Relaxed structures: AlP/AlAs0.625P0.375 on AlP(110)

Each layer is strained to the substrate's lattice, and an alloy is one quasirandom cell.

A superlattice of the two layers (Al64As20P44), relaxed in r2SCAN:
128
Lattice="7.7258 0 0 0 10.926 0 0 0 31.495" pbc="T T T"
P 5.787 4.101 0.948
Al 3.865 5.475 0.933
P 1.939 4.103 0.966
Al 7.725 5.443 0.995
P 1.937 9.539 0.952
P 5.788 9.539 0.96
Al 3.864 10.897 1.008
Al 7.724 10.89 0.986
P 0 1.358 2.894
P 3.862 1.359 2.911
Al 1.934 2.723 2.891
Al 5.791 2.722 2.878
P 0.001 6.818 2.911
P 3.862 6.816 2.883
Al 1.932 8.179 2.886
Al 5.793 8.175 2.891
P 1.931 4.085 4.825
P 5.795 4.084 4.816
Al 3.863 5.45 4.818
Al 0 5.45 4.834
P 1.931 9.549 4.818
P 5.795 9.549 4.821
Al 0 10.917 4.826
Al 3.863 10.914 4.834
P -0.001 1.354 6.759
P 3.863 1.354 6.762
Al 1.932 2.72 6.757
Al 5.794 2.721 6.752
P -0.001 6.819 6.761
P 3.863 6.817 6.753
Al 1.931 8.184 6.751
Al 5.794 8.185 6.756
P 1.932 4.088 8.686
P 5.794 4.087 8.683
Al 0 5.452 8.689
Al 3.863 5.454 8.69
P 1.932 9.548 8.684
P 5.794 9.547 8.693
Al 0 10.914 8.69
Al 3.863 10.914 8.69
P 0 1.356 10.621
P 3.862 1.356 10.618
Al 1.932 2.723 10.617
Al 5.794 2.721 10.614
P 0 6.816 10.621
P 3.862 6.814 10.631
Al 1.931 8.181 10.615
Al 5.794 8.18 10.626
P 5.795 4.086 12.545
P 1.931 9.551 12.541
Al 3.864 10.909 12.543
P 1.931 4.086 12.551
Al 3.865 5.448 12.569
Al 7.723 5.45 12.552
P 5.795 9.55 12.557
Al 7.724 10.914 12.551
P 3.869 1.348 14.467
P 7.719 1.347 14.486
Al 1.934 2.698 14.463
Al 5.792 2.708 14.463
P 3.871 6.832 14.496
P 7.718 6.834 14.467
Al 1.932 8.171 14.457
Al 5.794 8.201 14.498
Al 3.907 0.015 16.411
Al 7.68 0.006 16.433
Al 7.725 5.522 16.423
As 1.942 4.1 16.454
As 5.785 4.097 16.472
Al 3.865 5.561 16.488
As 1.937 9.541 16.469
P 5.788 9.54 16.459
As 3.879 1.33 18.458
As 7.709 1.331 18.476
Al 1.934 2.745 18.467
Al 5.791 2.792 18.527
P 3.88 6.849 18.488
As 7.711 6.849 18.458
Al 1.975 8.216 18.518
Al 5.753 8.264 18.467
As 1.95 4.119 20.468
P 5.775 4.121 20.478
Al 3.909 5.544 20.475
Al 7.68 5.472 20.458
P 1.945 9.533 20.475
P 5.782 9.53 20.472
Al 3.866 10.881 20.459
Al 7.724 10.859 20.467
Al 5.789 2.794 22.43
Al 1.976 8.211 22.431
As 3.878 1.335 22.453
As 7.711 1.336 22.457
Al 1.937 2.749 22.472
P 3.878 6.847 22.464
As 7.712 6.848 22.454
Al 5.752 8.254 22.472
Al 3.909 -0.001 24.477
As 1.951 4.114 24.482
As 5.776 4.11 24.485
Al 7.724 5.514 24.478
Al 3.867 5.584 24.478
As 1.942 9.53 24.484
P 5.782 9.53 24.476
Al 7.678 10.907 24.477
As 3.879 1.333 26.501
As 7.71 1.334 26.498
Al 1.937 2.746 26.49
Al 5.789 2.794 26.541
P 3.879 6.85 26.49
As 7.712 6.852 26.498
Al 1.976 8.214 26.539
Al 5.752 8.259 26.482
As 1.95 4.118 28.492
P 5.775 4.119 28.498
Al 3.906 5.545 28.475
Al 7.682 5.472 28.49
P 1.945 9.531 28.503
P 5.781 9.53 28.486
Al 3.865 10.886 28.499
Al 7.724 10.863 28.49
As 3.872 1.343 30.497
As 7.716 1.344 30.477
Al 1.934 2.771 30.514
Al 5.791 2.805 30.467
P 3.871 6.831 30.469
As 7.72 6.834 30.496
Al 1.975 8.223 30.474
Al 5.752 8.238 30.477
